Relaxed structures from a DFT study of LiNbO3 (R3c); LiNbO3-type structure, in shear on (0001) along [-1100]

They can include metastable forms, forms that only their symmetry keeps from distorting, and reference structures, such as a clean host or a free molecule. Many lattices were held, and may come from another functional.

The crystal (LiNbO3), relaxed in r2SCAN with its shear strain held at 1.4% and its other strains free:
{"group": "Cc", "cell": {"a": 8.888, "b": 5.142, "c": 5.531, "beta": 123.19}, "sites": [["Li", "4a", 0.4682, 0.2508, 0.1536], ["Nb", "4a", 0.252, 0.2513, 0.5003], ["O", "4a", 0.0144, 0.1226, 0.3122], ["O", "4a", 0.2085, 0.4293, 0.8099], ["O", "4a", 0.336, 0.0566, 0.311]]}

The crystal (LiNbO3), relaxed in r2SCAN with its shear strain held at 3.5% and its other strains free:
{"group": "Cc", "cell": {"a": 8.883, "b": 5.147, "c": 5.587, "beta": 123.99}, "sites": [["Li", "4a", 0.4682, 0.2515, 0.1533], ["Nb", "4a", 0.2546, 0.2531, 0.5002], ["O", "4a", 0.0135, 0.1218, 0.314], ["O", "4a", 0.2074, 0.4303, 0.8081], ["O", "4a", 0.3353, 0.0574, 0.3114]]}

The crystal (LiNbO3), relaxed in r2SCAN with its shear strain held at 7% and its other strains free:
{"group": "Cc", "cell": {"a": 8.893, "b": 5.151, "c": 5.692, "beta": 125.29}, "sites": [["Li", "4a", 0.4679, 0.2537, 0.1506], ["Nb", "4a", 0.2578, 0.2548, 0.4994], ["O", "4a", 0.0126, 0.12, 0.3176], ["O", "4a", 0.2061, 0.4319, 0.8065], ["O", "4a", 0.3345, 0.0583, 0.313]]}

The crystal (LiNbO3), relaxed in r2SCAN with its shear strain held at 10.5% and its other strains free:
{"group": "Cc", "cell": {"a": 8.911, "b": 5.149, "c": 5.81, "beta": 126.51}, "sites": [["Li", "4a", 0.467, 0.2551, 0.1455], ["Nb", "4a", 0.2598, 0.2553, 0.498], ["O", "4a", 0.0123, 0.1178, 0.3211], ["O", "4a", 0.2055, 0.4334, 0.8064], ["O", "4a", 0.3344, 0.0583, 0.3161]]}

The crystal (LiNbO3), relaxed in r2SCAN with its shear strain held at 14% and its other strains free:
{"group": "Cc", "cell": {"a": 8.937, "b": 5.148, "c": 5.939, "beta": 127.64}, "sites": [["Li", "4a", 0.4664, 0.2566, 0.1399], ["Nb", "4a", 0.2612, 0.2552, 0.4962], ["O", "4a", 0.0121, 0.1163, 0.324], ["O", "4a", 0.2052, 0.4347, 0.8077], ["O", "4a", 0.3341, 0.0581, 0.3191]]}

The crystal (LiNbO3), relaxed in r2SCAN with its shear strain held at 17.5% and its other strains free:
{"group": "Cc", "cell": {"a": 8.967, "b": 5.152, "c": 6.08, "beta": 128.67}, "sites": [["Li", "4a", 0.4665, 0.2592, 0.1352], ["Nb", "4a", 0.2624, 0.2536, 0.494], ["O", "4a", 0.0119, 0.1157, 0.3259], ["O", "4a", 0.2048, 0.4366, 0.8108], ["O", "4a", 0.3334, 0.0571, 0.3212]]}

The crystal (LiNbO3), relaxed in r2SCAN with its shear strain held at 21% and its other strains free:
{"group": "Cc", "cell": {"a": 9.118, "b": 5.13, "c": 6.262, "beta": 129.83}, "sites": [["Li", "4a", 0.472, 0.269, 0.1182], ["Nb", "4a", 0.2628, 0.2489, 0.4965], ["O", "4a", 0.0108, 0.1159, 0.3283], ["O", "4a", 0.2044, 0.4437, 0.8134], ["O", "4a", 0.329, 0.0455, 0.3306]]}

The crystal (LiNbO3), relaxed in r2SCAN with its shear strain held at 24.5% and its other strains free:
{"group": "Cc", "cell": {"a": 9.249, "b": 5.134, "c": 6.443, "beta": 130.88}, "sites": [["Li", "4a", 0.4766, 0.2744, 0.1093], ["Nb", "4a", 0.2634, 0.2443, 0.497], ["O", "4a", 0.0101, 0.1187, 0.3292], ["O", "4a", 0.2043, 0.4509, 0.8163], ["O", "4a", 0.3246, 0.0363, 0.3351]]}

The crystal (LiNbO3), relaxed in r2SCAN with its shear strain held at 18.9% and its other strains free:
{"group": "Cc", "cell": {"a": 9.021, "b": 5.145, "c": 6.151, "beta": 129.13}, "sites": [["Li", "4a", 0.4684, 0.2636, 0.1277], ["Nb", "4a", 0.2627, 0.2517, 0.495], ["O", "4a", 0.0114, 0.1159, 0.3273], ["O", "4a", 0.2047, 0.4392, 0.8124], ["O", "4a", 0.3318, 0.053, 0.3246]]}

The crystal (LiNbO3), relaxed in PBEsol with its shear strain held at 1.4% and its other strains free:
{"group": "Cc", "cell": {"a": 8.889, "b": 5.14, "c": 5.515, "beta": 123.29}, "sites": [["Li", "4a", 0.4687, 0.2504, 0.1552], ["Nb", "4a", 0.2527, 0.2514, 0.5026], ["O", "4a", 0.0139, 0.1241, 0.3109], ["O", "4a", 0.209, 0.43, 0.8083], ["O", "4a", 0.3347, 0.0549, 0.3101]]}

The crystal (LiNbO3), relaxed in PBEsol with its shear strain held at 3.5% and its other strains free:
{"group": "Cc", "cell": {"a": 8.885, "b": 5.145, "c": 5.571, "beta": 124.1}, "sites": [["Li", "4a", 0.4689, 0.2512, 0.1548], ["Nb", "4a", 0.2553, 0.2531, 0.5024], ["O", "4a", 0.0132, 0.123, 0.3133], ["O", "4a", 0.2077, 0.4313, 0.806], ["O", "4a", 0.334, 0.0555, 0.3106]]}

The crystal (LiNbO3), relaxed in PBEsol with its shear strain held at 7% and its other strains free:
{"group": "Cc", "cell": {"a": 8.893, "b": 5.145, "c": 5.675, "beta": 125.4}, "sites": [["Li", "4a", 0.4684, 0.2525, 0.1524], ["Nb", "4a", 0.2582, 0.2547, 0.5012], ["O", "4a", 0.0125, 0.1205, 0.317], ["O", "4a", 0.2064, 0.4331, 0.8035], ["O", "4a", 0.3335, 0.056, 0.3128]]}

The crystal (LiNbO3), relaxed in PBEsol with its shear strain held at 10.5% and its other strains free:
{"group": "Cc", "cell": {"a": 8.91, "b": 5.142, "c": 5.791, "beta": 126.61}, "sites": [["Li", "4a", 0.4675, 0.2541, 0.1477], ["Nb", "4a", 0.2601, 0.2553, 0.4996], ["O", "4a", 0.0123, 0.1179, 0.3208], ["O", "4a", 0.2058, 0.4345, 0.803], ["O", "4a", 0.3334, 0.056, 0.3159]]}

The crystal (LiNbO3), relaxed in PBEsol with its shear strain held at 14% and its other strains free:
{"group": "Cc", "cell": {"a": 8.932, "b": 5.141, "c": 5.919, "beta": 127.73}, "sites": [["Li", "4a", 0.4669, 0.2563, 0.1415], ["Nb", "4a", 0.2614, 0.2548, 0.4976], ["O", "4a", 0.0121, 0.1162, 0.3244], ["O", "4a", 0.2054, 0.4361, 0.8044], ["O", "4a", 0.3332, 0.0555, 0.3191]]}

The crystal (LiNbO3), relaxed in PBEsol with its shear strain held at 21% and its other strains free:
{"group": "Cc", "cell": {"a": 9.165, "b": 5.121, "c": 6.249, "beta": 130.07}, "sites": [["Li", "4a", 0.4756, 0.2715, 0.1177], ["Nb", "4a", 0.262, 0.2489, 0.499], ["O", "4a", 0.0104, 0.1162, 0.3288], ["O", "4a", 0.2046, 0.4486, 0.8058], ["O", "4a", 0.3264, 0.0377, 0.3356]]}

The crystal (LiNbO3), relaxed in PBEsol with its shear strain held at 18.69% and its other strains free:
{"group": "Cc", "cell": {"a": 9.067, "b": 5.128, "c": 6.133, "beta": 129.29}, "sites": [["Li", "4a", 0.4718, 0.2657, 0.1256], ["Nb", "4a", 0.262, 0.2513, 0.4981], ["O", "4a", 0.0111, 0.1157, 0.3279], ["O", "4a", 0.2048, 0.4431, 0.8061], ["O", "4a", 0.3293, 0.0455, 0.3294]]}

The crystal (LiNbO3), relaxed in PBEsol with its shear strain held at 17.5% and its other strains free:
{"group": "Cc", "cell": {"a": 9.007, "b": 5.136, "c": 6.071, "beta": 128.86}, "sites": [["Li", "4a", 0.4692, 0.2622, 0.131], ["Nb", "4a", 0.2621, 0.2526, 0.4973], ["O", "4a", 0.0115, 0.1158, 0.3273], ["O", "4a", 0.2052, 0.44, 0.8065], ["O", "4a", 0.331, 0.0503, 0.325]]}

The crystal (LiNbO3), relaxed in PBEsol with its shear strain held at 24.5% and its other strains free:
{"group": "Cc", "cell": {"a": 9.234, "b": 5.119, "c": 6.42, "beta": 130.95}, "sites": [["Li", "4a", 0.4775, 0.2766, 0.11], ["Nb", "4a", 0.2635, 0.2437, 0.4985], ["O", "4a", 0.01, 0.1174, 0.3298], ["O", "4a", 0.2042, 0.4529, 0.8127], ["O", "4a", 0.3238, 0.0329, 0.336]]}

The crystal (LiNbO3), relaxed in RPBE with its shear strain held at 1.4% and its other strains free:
{"group": "Cc", "cell": {"a": 9.076, "b": 5.263, "c": 5.649, "beta": 123.18}, "sites": [["Li", "4a", 0.4685, 0.2515, 0.1529], ["Nb", "4a", 0.251, 0.2517, 0.4963], ["O", "4a", 0.0162, 0.1311, 0.3136], ["O", "4a", 0.2118, 0.435, 0.8125], ["O", "4a", 0.3315, 0.0563, 0.3117]]}

The crystal (LiNbO3), relaxed in RPBE with its shear strain held at 3.5% and its other strains free:
{"group": "Cc", "cell": {"a": 9.061, "b": 5.279, "c": 5.705, "beta": 123.95}, "sites": [["Li", "4a", 0.4695, 0.2537, 0.1524], ["Nb", "4a", 0.2543, 0.254, 0.4965], ["O", "4a", 0.0146, 0.1318, 0.3152], ["O", "4a", 0.2105, 0.4356, 0.812], ["O", "4a", 0.3302, 0.0582, 0.3109]]}

The crystal (LiNbO3), relaxed in RPBE with its shear strain held at 7% and its other strains free:
{"group": "Cc", "cell": {"a": 9.078, "b": 5.29, "c": 5.816, "beta": 125.25}, "sites": [["Li", "4a", 0.4701, 0.2564, 0.1487], ["Nb", "4a", 0.2579, 0.256, 0.4964], ["O", "4a", 0.013, 0.1311, 0.3179], ["O", "4a", 0.2089, 0.437, 0.8112], ["O", "4a", 0.329, 0.0591, 0.3128]]}

The crystal (LiNbO3), relaxed in RPBE with its shear strain held at 10.5% and its other strains free:
{"group": "Cc", "cell": {"a": 9.129, "b": 5.293, "c": 5.946, "beta": 126.53}, "sites": [["Li", "4a", 0.4706, 0.2591, 0.1415], ["Nb", "4a", 0.2598, 0.2562, 0.4959], ["O", "4a", 0.0122, 0.1301, 0.3208], ["O", "4a", 0.2084, 0.4391, 0.8115], ["O", "4a", 0.328, 0.0574, 0.3174]]}

The crystal (LiNbO3), relaxed in RPBE with its shear strain held at 14% and its other strains free:
{"group": "Cc", "cell": {"a": 9.317, "b": 5.285, "c": 6.116, "beta": 128.02}, "sites": [["Li", "4a", 0.4774, 0.2672, 0.1271], ["Nb", "4a", 0.2597, 0.2543, 0.4979], ["O", "4a", 0.0109, 0.1307, 0.3228], ["O", "4a", 0.2079, 0.4472, 0.8077], ["O", "4a", 0.3231, 0.0439, 0.3315]]}

The crystal (LiNbO3), relaxed in RPBE with its shear strain held at 12.25% and its other strains free:
{"group": "Cc", "cell": {"a": 9.193, "b": 5.291, "c": 6.024, "beta": 127.22}, "sites": [["Li", "4a", 0.4727, 0.2618, 0.1352], ["Nb", "4a", 0.2601, 0.2555, 0.4963], ["O", "4a", 0.0117, 0.1302, 0.3221], ["O", "4a", 0.2081, 0.4417, 0.811], ["O", "4a", 0.3263, 0.0532, 0.3223]]}

The crystal (LiNbO3), relaxed in RPBE with its shear strain held at 17.5% and its other strains free:
{"group": "Cc", "cell": {"a": 9.495, "b": 5.282, "c": 6.29, "beta": 129.4}, "sites": [["Li", "4a", 0.4836, 0.2741, 0.1186], ["Nb", "4a", 0.2594, 0.252, 0.4987], ["O", "4a", 0.0098, 0.1313, 0.3233], ["O", "4a", 0.2072, 0.4572, 0.8027], ["O", "4a", 0.319, 0.0308, 0.3438]]}

The crystal (LiNbO3), relaxed in RPBE with its shear strain held at 15.75% and its other strains free:
{"group": "Cc", "cell": {"a": 9.424, "b": 5.28, "c": 6.206, "beta": 128.77}, "sites": [["Li", "4a", 0.4814, 0.2719, 0.1223], ["Nb", "4a", 0.2594, 0.253, 0.4987], ["O", "4a", 0.0102, 0.1306, 0.3227], ["O", "4a", 0.2073, 0.4533, 0.804], ["O", "4a", 0.3206, 0.0355, 0.3392]]}

The crystal (LiNbO3), relaxed in RPBE with its shear strain held at 24.5% and its other strains free:
{"group": "Cc", "cell": {"a": 9.471, "b": 5.722, "c": 6.641, "beta": 130.53}, "sites": [["Li", "4a", 0.4619, 0.2037, 0.0759], ["Nb", "4a", 0.2629, 0.2847, 0.492], ["O", "4a", 0.0127, 0.1884, 0.3433], ["O", "4a", 0.2273, 0.4339, 0.8325], ["O", "4a", 0.3142, 0.0789, 0.3433]]}

The crystal (LiNbO3), relaxed in RPBE with its shear strain held at 22.75% and its other strains free:
{"group": "Cc", "cell": {"a": 9.633, "b": 5.321, "c": 6.544, "beta": 130.92}, "sites": [["Li", "4a", 0.4849, 0.2714, 0.107], ["Nb", "4a", 0.26, 0.2517, 0.4964], ["O", "4a", 0.0095, 0.1387, 0.3272], ["O", "4a", 0.2093, 0.4613, 0.8073], ["O", "4a", 0.3153, 0.0281, 0.3491]]}

The crystal (LiNbO3), relaxed in RPBE with its shear strain held at 21% and its other strains free:
{"group": "Cc", "cell": {"a": 9.599, "b": 5.298, "c": 6.457, "beta": 130.48}, "sites": [["Li", "4a", 0.4858, 0.2749, 0.1121], ["Nb", "4a", 0.2596, 0.2513, 0.4974], ["O", "4a", 0.0094, 0.1343, 0.3253], ["O", "4a", 0.2077, 0.4617, 0.8034], ["O", "4a", 0.3165, 0.0267, 0.3489]]}
